Relaxed surfaces of LaNiC2 (Amm2)

Miller indices refer to the conventional cell with roughly a = 4.0 Å, b = 4.5 Å, c = 6.1 Å. A slab's termination, or an adsorbate's site, needn't be the most stable one. Unless it was free, the lattice is the bulk crystal's, which may come from another functional.

A (111) slab (6 C, 3 La and 3 Ni atoms), relaxed in RPBE with the first 5 atoms held:
12
Lattice="3.8555 0 0 1.1139 5.4655 0 0 0 22.3372" pbc="T T F"
C 3.052 0.914 7.029
C 0.065 0.012 7.462
La 1.17 2.609 7.503
Ni 3.039 5.015 7.909
C 3.068 3.6 9.292
La 3.82 0.06 10.228
C 3.9 2.943 10.155
Ni 1.927 2.502 10.57
C 1.957 1.202 12.053
C 2.683 0.259 12.759
La 3.831 2.927 12.936
Ni 1.854 5.379 12.982

A (111) slab (6 C, 3 La and 3 Ni atoms), relaxed in RPBE with the first 7 atoms held:
12
Lattice="3.8555 0 0 1.1139 5.4655 0 0 0 22.3372" pbc="T T F"
La 3.833 2.88 6.916
Ni 1.86 5.334 6.854
C 2.689 0.221 7.081
C 1.963 1.156 7.799
Ni 1.927 2.453 9.292
La 0.003 0.002 9.6
C 3.883 2.86 9.736
C 3.066 3.546 10.586
Ni 3.04 4.992 11.939
La 1.174 2.587 12.347
C 1.179 5.453 12.381
C 3.054 0.888 12.82

A (111) slab with N added as an adsorbate (12 C, 6 La, 1 N and 6 Ni atoms), relaxed in RPBE with the first 10 atoms held:
25
Lattice="-2.7416 5.4655 0 -4.9693 -5.4655 0 0 0 22.3372" pbc="T T F"
C -4.659 0.914 7.029
C -0.803 0.914 7.029
La -3.799 -2.857 7.503
C -7.646 0.012 7.462
C -3.791 0.012 7.462
La -2.685 2.609 7.503
Ni -5.786 -0.451 7.909
Ni -1.93 -0.451 7.909
C -5.756 -1.866 9.292
C -1.901 -1.866 9.292
C -4.937 -2.57 10.12
C -3.818 2.905 10.126
La -4.941 -5.42 10.244
La -3.863 0.045 10.237
Ni -1.935 2.459 10.536
Ni -3.049 -2.987 10.557
C -1.833 1.111 11.928
C -5.772 1.098 12.002
C -1.111 0.287 12.718
C -4.986 0.299 12.772
Ni -3.106 0.037 12.978
Ni -6.921 -0.122 13.092
La -5.058 -2.515 13.181
La -3.849 3.019 13.183
N -1.959 3.637 14.016

A (111) slab with N added as an adsorbate (12 C, 6 La, 1 N and 6 Ni atoms), relaxed in RPBE with the first 14 atoms held:
25
Lattice="-2.7416 5.4655 0 -4.9693 -5.4655 0 0 0 22.3372" pbc="T T F"
La -4.992 -2.586 6.916
Ni -6.965 -0.132 6.854
Ni -3.109 -0.132 6.854
La -3.878 2.88 6.916
C -5.022 0.221 7.081
C -1.167 0.221 7.081
C -5.748 1.156 7.799
C -1.892 1.156 7.799
Ni -3.043 -3.013 9.292
Ni -1.929 2.453 9.292
La -7.708 0.002 9.6
La -3.852 0.002 9.6
C -4.942 -2.606 9.736
C -3.828 2.86 9.736
C -1.914 -1.89 10.537
C -5.756 -1.919 10.574
Ni -5.759 -0.469 11.899
Ni -1.938 -0.457 11.944
C -2.733 5.391 12.299
C -3.777 0.002 12.379
La -3.848 -2.913 12.464
La -2.708 2.633 12.471
C -4.662 0.886 12.812
C -0.733 0.771 13.059
N -5.825 -3.6 13.753

A (100) slab with La beyond the crystal's formula (6 C, 4 La and 3 Ni atoms), relaxed in r2SCAN:
13
Lattice="3.8068 0 0 -1.1052 3.6429 0 0 0 27.6761" pbc="T T F"
La -1.096 3.636 7.926
Ni 1.874 1.434 9.792
C -0.056 2.006 9.773
C 0.766 3.114 9.773
La -1.087 3.629 11.83
Ni 1.92 1.399 13.838
C -0.011 1.987 13.838
C 0.797 3.076 13.838
La -1.087 3.629 15.846
Ni 1.874 1.434 17.884
C -0.056 2.006 17.903
C 0.766 3.114 17.903
La -1.096 3.636 19.75

A (100) slab with C4La3 beyond the crystal's formula (8 C, 5 La and 2 Ni atoms), relaxed in r2SCAN:
15
Lattice="3.8068 0 0 -1.1052 3.6429 0 0 0 31.6881" pbc="T T F"
La 0.109 3.502 8.595
C 2.083 2.292 9.69
C 1.178 1.692 10.478
La 3.146 0.502 11.766
Ni 1.232 1.907 13.859
C -0.691 2.496 13.869
C 0.109 3.575 13.898
La 3.105 0.521 15.844
Ni 1.235 1.911 17.829
C -0.688 2.501 17.79
C 0.113 3.58 17.819
La 3.135 0.487 19.922
C 1.425 2.025 21.21
C 1.113 0.984 21.998
La -0.618 2.522 23.093

A (100) slab with La6Ni4 beyond the crystal's formula (8 C, 10 La and 8 Ni atoms), relaxed in r2SCAN:
26
Lattice="3.8068 0 0 -1.5964 7.2857 0 0 0 31.6881" pbc="T T F"
La 0.869 2.721 8.339
La 0.727 6.419 8.634
Ni -1.009 4.675 9.632
Ni 2.584 1.847 10.013
La 0.206 0.205 11.829
La 1.172 3.841 11.799
Ni 2.055 1.608 13.818
C 0.177 2.198 13.849
Ni -0.653 5.252 13.844
C 0.477 6.928 13.833
C -0.642 3.276 13.88
C 1.275 5.834 13.851
La 0.149 0.199 15.842
La 1.254 3.842 15.846
Ni 2.048 1.609 17.844
C 0.169 2.192 17.837
C 1.282 5.841 17.839
C 0.464 6.919 17.808
C -0.628 3.285 17.855
Ni -0.646 5.251 17.87
La 0.067 0.198 19.889
La 1.311 3.848 19.859
Ni -0.118 5.49 21.675
Ni 1.693 1.032 22.057
La -0.378 2.776 23.054
La 1.974 6.364 23.349

A (100) slab (12 C, 6 La and 6 Ni atoms), relaxed in r2SCAN:
24
Lattice="4.5353 0 0 0 6.1155 0 0 0 27.6761" pbc="T T F"
La 0 0.008 8.147
C 1.6 1.202 9.827
C 2.935 1.202 9.827
Ni 0 2.403 9.828
Ni 2.268 5.383 9.811
C 0.677 4.267 9.891
C 3.858 4.267 9.891
La 2.268 3.075 11.808
La 0 0.015 11.862
C 1.589 1.237 13.838
C 2.946 1.237 13.838
Ni 0 2.397 13.838
C 0.679 4.278 13.838
C 3.856 4.278 13.838
Ni 2.268 5.456 13.838
La 0 0.015 15.815
La 2.268 3.075 15.868
C 1.6 1.202 17.849
C 2.935 1.202 17.849
Ni 0 2.403 17.848
C 0.677 4.267 17.785
C 3.858 4.267 17.785
Ni 2.268 5.383 17.865
La 0 0.008 19.529
